Relaxed structures from a DFT study of Mn on Zn's site in ZnO (P63mc)

They can include metastable forms and reference structures, such as a clean host or a free molecule. Learned potentials proposed many of the starting structures, and made any amorphous part.

A periodic cell (MnO150Zn149, charge +2, net moment 3 μB), relaxed in HSE06:
300
Lattice="16.2469 0 0 -8.1234 14.0702 0 0 0 15.663" pbc="T T T"
Zn -0.019 1.892 0.006
Zn 3.249 1.887 0.018
Zn 6.516 1.892 0.006
Zn -3.245 7.497 0.005
Zn 9.743 7.497 0.005
Zn -4.874 10.253 0.016
Zn -1.6 10.308 0.025
Zn 8.098 10.308 0.025
Zn 0.029 13.139 0.011
Zn 6.469 13.139 0.011
Zn -6.586 13.173 0.016
Zn -3.164 13.172 0.016
O 0.005 1.87 1.982
O 3.249 1.866 1.987
O 6.493 1.87 1.982
O 9.746 1.879 1.976
O 12.999 1.879 1.976
O -1.624 4.695 1.974
O 1.625 4.684 1.975
O 4.872 4.684 1.975
O 8.122 4.695 1.974
O 11.372 4.7 1.976
O -3.253 7.521 1.98
O -0.002 7.505 1.976
O 3.249 7.501 1.972
O 6.5 7.505 1.976
O 9.751 7.521 1.98
O -4.875 10.346 1.957
O -1.63 10.321 1.993
O 1.622 10.319 1.977
O 4.876 10.319 1.977
O 8.128 10.321 1.993
O -6.484 13.122 1.958
O -3.265 13.122 1.958
O -0.007 13.132 1.986
O 3.249 13.133 1.976
O 6.505 13.132 1.986
Zn 1.623 0.941 2.623
Zn 4.875 0.941 2.623
Zn 8.128 0.943 2.613
Zn 11.372 0.941 2.603
Zn 14.617 0.943 2.612
Zn -0.002 3.755 2.607
Zn 3.249 3.754 2.612
Zn 6.5 3.755 2.607
Zn 9.748 3.756 2.602
Zn 12.996 3.756 2.602
Zn -1.625 6.568 2.607
Zn 1.625 6.563 2.6
Zn 4.873 6.563 2.6
Zn 8.123 6.568 2.606
Zn 11.372 6.569 2.611
Zn -3.25 9.385 2.627
Zn 0.006 9.375 2.613
Zn 3.249 9.376 2.6
Zn 6.492 9.376 2.613
Zn 9.747 9.385 2.626
Zn -4.875 12.201 2.649
Zn -1.621 12.194 2.624
Zn 1.628 12.193 2.608
Zn 4.87 12.193 2.608
Zn 8.118 12.194 2.624
O 1.625 0.931 4.602
O 4.872 0.931 4.602
O 8.121 0.939 4.595
O 11.372 0.94 4.586
O 14.623 0.939 4.595
O 3.249 3.745 4.595
O -0.001 3.75 4.59
O 6.499 3.75 4.59
O 9.748 3.756 4.586
O 12.997 3.756 4.586
O -1.629 6.571 4.59
O 1.623 6.563 4.585
O 4.874 6.563 4.585
O 8.126 6.571 4.59
O 11.372 6.574 4.594
O -3.258 9.39 4.605
O -0.004 9.382 4.595
O 3.249 9.379 4.584
O 6.502 9.382 4.595
O 9.755 9.39 4.605
O -4.875 12.198 4.62
O -1.632 12.198 4.602
O 1.623 12.194 4.59
O 4.875 12.195 4.59
O 8.13 12.198 4.602
Zn -0.004 1.88 5.22
Zn 3.249 1.877 5.228
Zn 6.501 1.88 5.22
Zn 9.75 1.881 5.21
Zn 12.994 1.881 5.21
Zn -1.627 4.692 5.211
Zn 1.624 4.691 5.212
Zn 4.874 4.691 5.213
Zn 8.124 4.692 5.211
Zn 11.372 4.692 5.21
Zn -3.249 7.504 5.22
Zn 0.002 7.501 5.212
Zn 3.249 7.502 5.207
Zn 6.496 7.501 5.212
Zn 9.747 7.504 5.22
Zn -1.621 10.318 5.224
Zn 1.628 10.317 5.211
Zn 4.87 10.317 5.211
Zn 8.118 10.318 5.224
Zn -6.506 13.137 5.244
Zn -3.244 13.137 5.244
Zn 0.005 13.135 5.217
Zn 3.249 13.135 5.21
Zn 6.492 13.135 5.217
Zn -4.875 10.319 5.25
O 0 1.876 7.21
O 3.249 1.869 7.221
O 6.497 1.875 7.21
O 9.748 1.88 7.197
O 12.996 1.88 7.197
O -1.626 4.692 7.199
O 1.624 4.686 7.2
O 4.873 4.686 7.2
O 8.124 4.692 7.199
O 11.372 4.695 7.197
O -3.25 7.51 7.21
O 0 7.501 7.199
O 3.249 7.501 7.194
O 6.498 7.501 7.199
O 9.747 7.511 7.21
O -4.875 10.325 7.248
O -1.624 10.319 7.216
O 1.626 10.318 7.197
O 4.872 10.318 7.197
O 8.122 10.319 7.216
O -6.504 13.134 7.238
O -3.246 13.134 7.238
O 0.001 13.133 7.206
O 3.249 13.135 7.197
O 6.496 13.133 7.206
Zn 8.131 0.942 7.818
Zn 11.372 0.941 7.816
Zn 14.613 0.942 7.818
Zn 1.617 0.951 7.834
Zn 4.88 0.951 7.834
Zn -0.004 3.758 7.819
Zn 3.249 3.758 7.82
Zn 6.501 3.758 7.819
Zn 9.75 3.754 7.817
Zn 12.995 3.754 7.817
Zn -1.622 6.564 7.82
Zn 1.627 6.564 7.817
Zn 4.871 6.564 7.817
Zn 8.119 6.564 7.82
Zn 11.372 6.563 7.82
Zn -3.237 9.374 7.828
Zn 0.012 9.373 7.816
Zn 3.249 9.375 7.816
Zn 6.486 9.373 7.816
Zn 9.735 9.374 7.828
Zn -4.875 12.207 7.822
Zn -1.606 12.192 7.826
Zn 1.632 12.192 7.817
Zn 4.866 12.192 7.817
Zn 8.104 12.192 7.826
O 1.619 0.929 9.846
O 4.878 0.928 9.847
O 8.127 0.939 9.81
O 11.372 0.939 9.805
O 14.617 0.939 9.81
O 3.249 3.743 9.813
O -0.003 3.752 9.811
O 6.5 3.751 9.811
O 9.749 3.757 9.807
O 12.995 3.757 9.807
O -1.628 6.572 9.812
O 1.626 6.559 9.806
O 4.872 6.559 9.806
O 8.126 6.572 9.812
O 11.372 6.574 9.813
O -3.254 9.394 9.844
O 0.006 9.374 9.807
O 3.249 9.373 9.805
O 6.492 9.374 9.808
O 9.752 9.394 9.844
O -1.618 12.193 9.834
O 1.627 12.19 9.807
O 4.87 12.19 9.807
O 8.115 12.194 9.834
O -4.875 12.218 9.86
Zn -4.874 10.326 10.335
Zn -0.022 1.887 10.427
Zn 3.249 1.885 10.429
Zn 6.519 1.887 10.427
Zn 9.755 1.883 10.427
Zn 12.989 1.883 10.427
Zn -1.629 4.692 10.425
Zn 1.623 4.689 10.427
Zn 4.875 4.689 10.427
Zn 8.127 4.692 10.425
Zn 11.372 4.691 10.427
Zn -3.249 7.494 10.427
Zn 0.007 7.496 10.426
Zn 3.249 7.499 10.428
Zn 6.491 7.496 10.426
Zn 9.747 7.494 10.427
Zn -1.597 10.309 10.426
Zn 1.634 10.314 10.426
Zn 4.864 10.315 10.426
Zn 8.095 10.309 10.426
Zn -6.531 13.135 10.379
Zn -3.219 13.134 10.378
Zn 0.025 13.141 10.427
Zn 3.249 13.136 10.424
Zn 6.472 13.141 10.427
O 3.249 1.833 12.426
O 0 1.855 12.421
O 6.497 1.854 12.421
O 9.749 1.884 12.416
O 12.995 1.884 12.416
O -1.631 4.695 12.415
O 1.624 4.67 12.416
O 4.874 4.67 12.416
O 8.128 4.695 12.415
O 11.372 4.707 12.417
O -3.267 7.544 12.423
O -0.002 7.495 12.415
O 3.249 7.494 12.416
O 6.5 7.496 12.415
O 9.764 7.544 12.423
O -1.611 10.315 12.419
O 1.627 10.319 12.415
O 4.871 10.319 12.415
O 8.109 10.316 12.419
O 0.003 13.138 12.419
O 3.249 13.14 12.413
O 6.494 13.138 12.419
O -4.873 10.553 12.494
O -6.446 13.014 12.51
O -3.305 13.011 12.511
Zn 11.372 0.944 13.043
Zn -0.011 3.757 13.04
Zn 3.249 3.752 13.042
Zn 6.509 3.756 13.04
Zn 9.753 3.757 13.044
Zn 12.991 3.757 13.044
Zn -1.627 6.566 13.039
Zn 1.627 6.553 13.039
Zn 4.871 6.553 13.039
Zn 8.125 6.566 13.039
Zn 0.032 9.359 13.045
Zn 3.249 9.369 13.04
Zn 6.466 9.359 13.045
Mn -4.875 12.239 13.016
Zn 1.642 12.191 13.042
Zn 4.855 12.192 13.042
Zn 8.144 0.944 13.052
Zn 14.6 0.944 13.052
Zn 1.607 0.992 13.07
Zn 4.889 0.992 13.07
Zn 11.372 6.566 13.053
Zn -3.174 9.368 13.071
Zn 9.672 9.368 13.071
Zn -1.53 12.151 13.077
Zn 8.028 12.153 13.076
O -4.874 12.232 14.779
O 1.626 0.933 15.029
O 4.871 0.933 15.029
O 8.121 0.936 15.033
O 11.372 0.939 15.027
O 14.623 0.936 15.033
O 3.249 3.739 15.023
O -0.002 3.75 15.023
O 6.5 3.75 15.023
O 9.748 3.758 15.027
O 12.996 3.759 15.027
O -1.631 6.576 15.022
O 1.624 6.559 15.023
O 4.874 6.559 15.023
O 8.128 6.576 15.022
O 11.372 6.584 15.033
O -3.252 9.405 15.026
O -0.001 9.378 15.027
O 3.249 9.375 15.024
O 6.499 9.378 15.027
O 9.75 9.405 15.025
O -1.617 12.186 15.039
O 1.625 12.19 15.026
O 4.872 12.19 15.026
O 8.114 12.186 15.039
Zn 9.753 1.884 15.658
Zn 12.991 1.884 15.657
Zn -1.627 4.695 15.654
Zn 1.625 4.689 15.656
Zn 4.873 4.689 15.656
Zn 8.124 4.696 15.654
Zn 11.372 4.695 15.657
Zn 0.006 7.497 15.657
Zn 3.249 7.498 15.652
Zn 6.492 7.497 15.657
Zn 1.632 10.314 15.658
Zn 4.866 10.314 15.658
Zn 3.249 13.135 15.657

A periodic cell (MnO150Zn149, charge +1, net moment 4 μB), relaxed in HSE06:
300
Lattice="16.2469 0 0 -8.1234 14.0702 0 0 0 15.663" pbc="T T T"
Zn -0.051 1.915 0.013
Zn 3.3 1.915 0.014
Zn 6.517 1.884 0.009
Zn 12.978 1.884 0.009
Zn -1.641 4.708 0.007
Zn 1.624 4.702 0.012
Zn 4.89 4.708 0.007
Zn -3.24 13.127 0.005
Zn 6.488 13.127 0.005
O -6.499 13.167 1.947
O 0.006 1.878 1.973
O 3.243 1.878 1.974
O 6.497 1.88 1.989
O 9.748 1.879 1.981
O 12.999 1.88 1.989
O -1.625 4.692 1.987
O 1.624 4.688 1.99
O 4.873 4.692 1.987
O 8.123 4.695 1.981
O 11.373 4.695 1.981
O -3.251 7.512 1.977
O 0 7.502 1.98
O 3.248 7.502 1.98
O 6.499 7.512 1.977
O 9.748 7.515 1.975
O -4.878 10.338 1.971
O -1.626 10.322 1.977
O 1.624 10.318 1.977
O 4.874 10.322 1.977
O 8.126 10.338 1.971
O -3.253 13.139 1.983
O -0.002 13.135 1.98
O 3.25 13.135 1.98
O 6.501 13.139 1.983
Zn 4.877 0.942 2.616
Zn 8.126 0.939 2.609
Zn 11.37 0.939 2.609
Zn 14.619 0.942 2.616
Zn 1.624 0.954 2.634
Zn -0.003 3.761 2.622
Zn 3.251 3.761 2.622
Zn 6.503 3.758 2.614
Zn 9.748 3.756 2.606
Zn 12.993 3.758 2.614
Zn -1.628 6.573 2.609
Zn 1.624 6.57 2.613
Zn 4.877 6.573 2.609
Zn 8.125 6.573 2.603
Zn 11.371 6.573 2.603
Zn -3.254 9.389 2.6
Zn -0.001 9.381 2.603
Zn 3.249 9.381 2.603
Zn 6.503 9.389 2.6
Zn 9.748 9.39 2.598
Zn -4.88 12.208 2.607
Zn -1.623 12.195 2.607
Zn 1.624 12.193 2.603
Zn 4.872 12.195 2.606
Zn 8.128 12.208 2.607
O 1.624 0.944 4.609
O 4.869 0.943 4.598
O 8.122 0.939 4.594
O 11.373 0.939 4.593
O 14.627 0.943 4.598
O 0 3.75 4.604
O 3.248 3.75 4.604
O 6.497 3.754 4.598
O 9.748 3.754 4.591
O 12.998 3.754 4.598
O -1.626 6.566 4.594
O 1.624 6.561 4.598
O 4.874 6.566 4.594
O 8.123 6.57 4.588
O 11.372 6.57 4.588
O -3.253 9.385 4.585
O -0.001 9.378 4.589
O 3.249 9.378 4.589
O 6.501 9.385 4.585
O 9.748 9.386 4.583
O -4.881 12.204 4.59
O -1.628 12.196 4.591
O 1.624 12.193 4.588
O 4.876 12.196 4.591
O 8.13 12.204 4.59
Zn -0.004 1.879 5.239
Zn 3.252 1.879 5.239
Zn 6.501 1.878 5.219
Zn 9.748 1.879 5.215
Zn 12.995 1.878 5.219
Zn -1.627 4.693 5.224
Zn 1.624 4.69 5.232
Zn 4.875 4.693 5.224
Zn 8.125 4.695 5.214
Zn 11.37 4.695 5.214
Zn -3.251 7.508 5.212
Zn -0.001 7.505 5.217
Zn 3.249 7.505 5.217
Zn 6.5 7.508 5.212
Zn 9.748 7.509 5.209
Zn -4.875 10.322 5.209
Zn -1.625 10.317 5.211
Zn 1.624 10.317 5.212
Zn 4.873 10.317 5.211
Zn 8.124 10.322 5.209
Zn -6.499 13.137 5.235
Zn -3.248 13.133 5.216
Zn 0.001 13.131 5.213
Zn 3.247 13.131 5.213
Zn 6.497 13.133 5.216
O -0.001 1.873 7.229
O 3.249 1.873 7.23
O 6.498 1.874 7.208
O 9.748 1.877 7.201
O 12.997 1.874 7.207
O -1.622 4.686 7.213
O 1.624 4.68 7.223
O 4.87 4.686 7.213
O 8.123 4.691 7.201
O 11.372 4.691 7.201
O -3.25 7.503 7.199
O 0.001 7.499 7.204
O 3.248 7.499 7.204
O 6.498 7.503 7.199
O 9.748 7.506 7.196
O -4.874 10.319 7.197
O -1.624 10.315 7.198
O 1.624 10.315 7.198
O 4.873 10.315 7.198
O 8.123 10.319 7.197
O -6.499 13.138 7.225
O -3.247 13.133 7.205
O 0.001 13.13 7.199
O 3.247 13.13 7.199
O 6.495 13.133 7.205
Zn 1.624 0.941 7.843
Zn 4.883 0.934 7.831
Zn 8.127 0.935 7.822
Zn 11.368 0.935 7.822
Zn 14.612 0.934 7.831
Zn -0.005 3.753 7.843
Zn 3.253 3.753 7.843
Zn 6.503 3.753 7.825
Zn 9.748 3.753 7.822
Zn 12.992 3.753 7.825
Zn -1.627 6.567 7.824
Zn 1.624 6.565 7.828
Zn 4.876 6.567 7.824
Zn 8.124 6.567 7.821
Zn 11.371 6.567 7.821
Zn -3.249 9.378 7.819
Zn 0.001 9.377 7.821
Zn 3.248 9.377 7.821
Zn 6.497 9.378 7.819
Zn 9.748 9.379 7.818
Zn -4.867 12.188 7.819
Zn -1.619 12.189 7.819
Zn 1.624 12.189 7.822
Zn 4.867 12.189 7.819
Zn 8.115 12.188 7.819
O 4.879 0.933 9.83
O 8.126 0.932 9.811
O 11.369 0.932 9.81
O 14.616 0.933 9.83
O -0.005 3.733 9.846
O 3.253 3.733 9.846
O 6.502 3.749 9.814
O 12.993 3.749 9.814
O 9.748 3.751 9.81
O -1.626 6.56 9.813
O 1.624 6.55 9.818
O 4.874 6.56 9.814
O 8.123 6.566 9.809
O 11.372 6.566 9.809
O -3.249 9.378 9.808
O 0.002 9.37 9.809
O 3.247 9.37 9.809
O 6.497 9.378 9.808
O 9.748 9.381 9.806
O -4.868 12.192 9.812
O -1.619 12.186 9.808
O 1.624 12.186 9.809
O 4.867 12.186 9.808
O 8.116 12.192 9.812
O 1.624 0.947 9.858
Zn -0.024 1.865 10.428
Zn 3.272 1.865 10.428
Zn 6.515 1.877 10.434
Zn 9.748 1.876 10.431
Zn 12.98 1.877 10.434
Zn -1.638 4.692 10.435
Zn 1.624 4.685 10.442
Zn 4.886 4.692 10.435
Zn 8.128 4.693 10.433
Zn 11.368 4.693 10.433
Zn -3.251 7.502 10.431
Zn 0 7.498 10.434
Zn 3.249 7.498 10.434
Zn 6.5 7.502 10.431
Zn 9.748 7.503 10.43
Zn -4.872 10.308 10.426
Zn -1.62 10.309 10.43
Zn 1.624 10.311 10.432
Zn 4.869 10.309 10.43
Zn 8.12 10.308 10.426
Zn -6.499 13.11 10.388
Zn -3.235 13.118 10.43
Zn 0.005 13.126 10.433
Zn 3.244 13.126 10.433
Zn 6.483 13.118 10.43
O 6.508 1.878 12.424
O 9.748 1.88 12.418
O 12.987 1.878 12.423
O 1.624 4.65 12.434
O -1.627 4.676 12.426
O 4.876 4.676 12.426
O 8.125 4.694 12.421
O 11.371 4.694 12.421
O -3.251 7.505 12.419
O 0.002 7.486 12.421
O 3.247 7.486 12.421
O 6.5 7.505 12.419
O 9.748 7.511 12.418
O -4.88 10.332 12.416
O -1.623 10.307 12.417
O 1.624 10.309 12.42
O 4.871 10.307 12.417
O 8.128 10.332 12.416
O -3.24 13.122 12.419
O 0.001 13.129 12.421
O 3.247 13.129 12.421
O 6.488 13.122 12.419
O -6.499 13.201 12.395
O 0.001 1.804 12.502
O 3.247 1.804 12.503
Zn 8.137 0.932 13.047
Zn 11.358 0.932 13.047
Mn 1.625 0.992 13.041
Zn 9.748 3.755 13.047
Zn -1.632 6.567 13.046
Zn 1.624 6.554 13.047
Zn 4.88 6.567 13.046
Zn 8.126 6.57 13.045
Zn 11.369 6.57 13.045
Zn -3.252 9.381 13.041
Zn 0.002 9.367 13.043
Zn 3.246 9.367 13.043
Zn 6.501 9.381 13.041
Zn 9.748 9.381 13.043
Zn -4.866 12.196 13.027
Zn -1.61 12.175 13.045
Zn 1.624 12.184 13.044
Zn 4.858 12.175 13.045
Zn 8.114 12.196 13.027
Zn 4.948 0.899 13.074
Zn 14.547 0.899 13.073
Zn -0.019 3.772 13.068
Zn 3.267 3.773 13.068
Zn 6.513 3.754 13.054
Zn 12.982 3.754 13.054
O 1.625 1.033 14.896
O 4.88 0.94 15.046
O 8.124 0.937 15.032
O 11.371 0.937 15.032
O 14.615 0.94 15.046
O -0.006 3.766 15.039
O 3.254 3.766 15.039
O 6.5 3.754 15.037
O 9.748 3.755 15.032
O 12.995 3.754 15.037
O -1.63 6.573 15.03
O 1.624 6.563 15.031
O 4.878 6.573 15.03
O 8.125 6.574 15.03
O 11.37 6.574 15.03
O -3.257 9.394 15.027
O -0.001 9.378 15.029
O 3.25 9.378 15.029
O 6.505 9.394 15.027
O 9.748 9.398 15.027
O -4.884 12.228 15.012
O -1.626 12.195 15.03
O 1.624 12.192 15.03
O 4.875 12.195 15.03
O 8.133 12.228 15.012
Zn -4.876 10.335 15.65
Zn 8.124 10.335 15.65
Zn -6.499 13.137 15.647
Zn 9.748 1.88 15.66
Zn 8.128 4.699 15.66
Zn 11.367 4.699 15.66
Zn -3.255 7.516 15.655
Zn -0.001 7.505 15.659
Zn 3.249 7.505 15.659
Zn 6.503 7.516 15.655
Zn 9.748 7.517 15.654
Zn -1.622 10.316 15.656
Zn 1.624 10.315 15.655
Zn 4.871 10.316 15.656
Zn 0.003 13.13 15.658
Zn 3.245 13.13 15.658

A periodic cell (MnO150Zn149, net moment 5 μB), relaxed in HSE06:
300
Lattice="16.2469 0 0 -8.1234 14.0702 0 0 0 15.663" pbc="T T T"
Zn -4.875 10.309 0.013
Zn -6.508 13.137 0.013
Zn -3.242 13.137 0.013
O -0.001 1.877 1.983
O 3.249 1.876 1.984
O 6.498 1.877 1.983
O 9.748 1.876 1.981
O 12.997 1.876 1.981
O -1.626 4.69 1.983
O 1.624 4.691 1.982
O 4.873 4.691 1.982
O 8.123 4.69 1.983
O 11.372 4.69 1.981
O -3.25 7.504 1.983
O 0 7.504 1.982
O 3.249 7.504 1.983
O 6.498 7.504 1.982
O 9.747 7.504 1.983
O -4.875 10.313 1.997
O -1.625 10.318 1.984
O 1.624 10.318 1.982
O 4.873 10.318 1.982
O 8.123 10.318 1.984
O -6.504 13.135 1.997
O -3.246 13.135 1.997
O 0 13.132 1.983
O 3.249 13.133 1.983
O 6.497 13.132 1.983
Zn 1.623 0.942 2.612
Zn 4.874 0.942 2.612
Zn 8.123 0.939 2.606
Zn 11.372 0.939 2.606
Zn 14.621 0.939 2.606
Zn -0.001 3.753 2.606
Zn 3.249 3.753 2.606
Zn 6.498 3.753 2.606
Zn 9.748 3.752 2.606
Zn 12.996 3.752 2.606
Zn -1.625 6.566 2.606
Zn 1.624 6.566 2.607
Zn 4.873 6.566 2.607
Zn 8.122 6.566 2.606
Zn 11.372 6.566 2.606
Zn -3.247 9.378 2.612
Zn 0 9.38 2.606
Zn 3.249 9.38 2.607
Zn 6.497 9.38 2.606
Zn 9.745 9.378 2.612
Zn -4.875 12.194 2.606
Zn -1.622 12.193 2.612
Zn 1.625 12.194 2.606
Zn 4.873 12.194 2.606
Zn 8.119 12.193 2.612
O 1.623 0.939 4.597
O 4.874 0.939 4.598
O 8.124 0.939 4.592
O 11.372 0.938 4.592
O 14.621 0.939 4.592
O -0.001 3.753 4.592
O 3.249 3.754 4.592
O 6.498 3.753 4.592
O 9.747 3.752 4.592
O 12.997 3.752 4.592
O -1.625 6.566 4.592
O 1.624 6.566 4.593
O 4.873 6.566 4.593
O 8.122 6.566 4.592
O 11.372 6.565 4.592
O -3.249 9.379 4.598
O 0 9.38 4.592
O 3.249 9.38 4.593
O 6.497 9.38 4.592
O 9.747 9.379 4.598
O -4.875 12.194 4.595
O -1.624 12.194 4.598
O 1.625 12.194 4.592
O 4.873 12.194 4.592
O 8.122 12.194 4.597
Zn -0.003 1.877 5.217
Zn 3.249 1.879 5.217
Zn 6.5 1.877 5.217
Zn 9.748 1.877 5.217
Zn 12.996 1.877 5.217
Zn -1.626 4.69 5.216
Zn 1.624 4.691 5.217
Zn 4.873 4.691 5.217
Zn 8.123 4.69 5.216
Zn 11.372 4.69 5.217
Zn -3.25 7.502 5.217
Zn 0 7.504 5.217
Zn 3.249 7.504 5.217
Zn 6.498 7.504 5.217
Zn 9.747 7.502 5.217
Zn -4.875 10.319 5.219
Zn -1.623 10.317 5.217
Zn 1.624 10.318 5.217
Zn 4.873 10.318 5.217
Zn 8.121 10.317 5.217
Zn -6.499 13.132 5.219
Zn -3.251 13.132 5.219
Zn 0.001 13.134 5.217
Zn 3.249 13.133 5.216
Zn 6.496 13.134 5.217
O -0.003 1.878 7.202
O 3.249 1.879 7.202
O 6.5 1.878 7.202
O 9.748 1.877 7.202
O 12.996 1.877 7.202
O -1.626 4.69 7.202
O 1.624 4.691 7.203
O 4.873 4.691 7.203
O 8.123 4.69 7.202
O 11.372 4.69 7.202
O -3.25 7.502 7.202
O 0 7.504 7.203
O 3.249 7.504 7.203
O 6.498 7.504 7.203
O 9.747 7.502 7.202
O -4.875 10.319 7.207
O -1.623 10.317 7.202
O 1.624 10.318 7.203
O 4.873 10.318 7.203
O 8.12 10.317 7.202
O -6.499 13.132 7.207
O -3.251 13.132 7.207
O 0.002 13.134 7.202
O 3.249 13.133 7.202
O 6.496 13.134 7.202
Zn 1.623 0.941 7.822
Zn 4.874 0.941 7.822
Zn 8.124 0.939 7.827
Zn 11.372 0.938 7.827
Zn 14.621 0.939 7.827
Zn -0.001 3.753 7.827
Zn 3.249 3.754 7.829
Zn 6.498 3.753 7.827
Zn 9.747 3.752 7.827
Zn 12.997 3.752 7.827
Zn -1.625 6.566 7.827
Zn 1.624 6.566 7.827
Zn 4.873 6.566 7.827
Zn 8.122 6.566 7.827
Zn 11.372 6.565 7.827
Zn -3.248 9.378 7.822
Zn 0.001 9.38 7.828
Zn 3.249 9.38 7.827
Zn 6.497 9.38 7.828
Zn 9.745 9.378 7.822
Zn -4.875 12.194 7.834
Zn -1.622 12.193 7.822
Zn 1.625 12.194 7.827
Zn 4.872 12.194 7.827
Zn 8.12 12.193 7.822
O 1.623 0.946 9.807
O 4.874 0.946 9.807
O 8.123 0.939 9.813
O 11.372 0.938 9.813
O 14.621 0.939 9.813
O -0.001 3.754 9.812
O 3.249 3.754 9.815
O 6.498 3.754 9.812
O 9.747 3.752 9.813
O 12.997 3.752 9.813
O -1.624 6.565 9.812
O 1.624 6.567 9.814
O 4.873 6.567 9.814
O 8.121 6.565 9.812
O 11.372 6.566 9.813
O -3.244 9.376 9.807
O 0.001 9.38 9.815
O 3.249 9.38 9.814
O 6.497 9.38 9.815
O 9.741 9.376 9.807
O -4.875 12.195 9.826
O -1.618 12.191 9.807
O 1.626 12.193 9.812
O 4.871 12.193 9.812
O 8.116 12.191 9.807
Zn -0.002 1.879 10.437
Zn 3.249 1.877 10.437
Zn 6.5 1.879 10.437
Zn 9.748 1.877 10.437
Zn 12.996 1.877 10.437
Zn -1.626 4.69 10.437
Zn 1.624 4.691 10.438
Zn 4.874 4.691 10.438
Zn 8.123 4.69 10.437
Zn 11.372 4.69 10.437
Zn -3.249 7.502 10.437
Zn 0 7.504 10.438
Zn 3.249 7.504 10.437
Zn 6.498 7.504 10.438
Zn 9.746 7.502 10.437
Zn -4.875 10.304 10.423
Zn -1.625 10.318 10.437
Zn 1.625 10.318 10.438
Zn 4.873 10.318 10.438
Zn 8.122 10.318 10.437
Zn -6.512 13.14 10.423
Zn -3.237 13.14 10.423
Zn 0.002 13.133 10.437
Zn 3.249 13.133 10.437
Zn 6.495 13.133 10.437
O -0.01 1.887 12.422
O 3.249 1.876 12.425
O 6.507 1.888 12.422
O 9.749 1.877 12.423
O 12.995 1.877 12.424
O -1.626 4.69 12.423
O 1.624 4.691 12.425
O 4.873 4.691 12.425
O 8.124 4.69 12.423
O 11.372 4.688 12.423
O -3.245 7.491 12.422
O 0.001 7.504 12.425
O 3.249 7.504 12.424
O 6.497 7.504 12.425
O 9.742 7.491 12.422
O -4.875 10.256 12.403
O -1.625 10.318 12.425
O 1.625 10.317 12.425
O 4.873 10.317 12.425
O 8.123 10.318 12.425
O 0.014 13.135 12.422
O 3.249 13.134 12.423
O 6.484 13.135 12.422
O -6.553 13.163 12.404
O -3.196 13.164 12.403
Zn 8.125 0.94 13.047
Zn 11.372 0.938 13.048
Zn 14.619 0.94 13.047
Zn 1.613 0.954 13.048
Zn 4.885 0.954 13.048
Zn -0.002 3.758 13.05
Zn 3.249 3.753 13.048
Zn 6.5 3.758 13.05
Zn 9.748 3.752 13.048
Zn 12.997 3.752 13.048
Zn -1.621 6.562 13.05
Zn 1.625 6.567 13.049
Zn 4.872 6.567 13.049
Zn 8.118 6.562 13.05
Zn 11.372 6.563 13.047
Zn -3.243 9.363 13.048
Zn 0 9.38 13.048
Zn 3.249 9.379 13.049
Zn 6.497 9.38 13.048
Zn 9.74 9.363 13.048
Mn -4.874 12.195 13.042
Zn -1.606 12.197 13.048
Zn 1.63 12.193 13.05
Zn 4.868 12.193 13.05
Zn 8.104 12.197 13.048
O 1.623 0.938 15.036
O 4.874 0.938 15.036
O 8.123 0.938 15.034
O 11.372 0.938 15.035
O 14.622 0.938 15.034
O -0.001 3.753 15.036
O 3.249 3.751 15.035
O 6.498 3.753 15.036
O 9.747 3.752 15.035
O 12.997 3.752 15.035
O -1.624 6.566 15.036
O 1.624 6.566 15.035
O 4.873 6.566 15.035
O 8.122 6.566 15.036
O 11.372 6.566 15.034
O -3.251 9.379 15.036
O -0.001 9.381 15.035
O 3.249 9.38 15.035
O 6.499 9.381 15.035
O 9.748 9.379 15.036
O -1.625 12.195 15.036
O 1.625 12.194 15.036
O 4.873 12.194 15.036
O 8.122 12.195 15.036
O -4.875 12.194 15.093
Zn -0.002 1.878 15.66
Zn 3.249 1.875 15.66
Zn 6.499 1.878 15.66
Zn 9.748 1.876 15.658
Zn 12.997 1.876 15.658
Zn -1.626 4.69 15.66
Zn 1.625 4.691 15.659
Zn 4.873 4.691 15.659
Zn 8.123 4.69 15.66
Zn 11.372 4.69 15.658
Zn -3.25 7.502 15.66
Zn 0 7.505 15.659
Zn 3.249 7.504 15.659
Zn 6.497 7.505 15.659
Zn 9.747 7.502 15.66
Zn -1.626 10.319 15.66
Zn 1.624 10.318 15.659
Zn 4.873 10.318 15.659
Zn 8.124 10.319 15.66
Zn 0.001 13.133 15.66
Zn 3.249 13.133 15.66
Zn 6.496 13.133 15.66
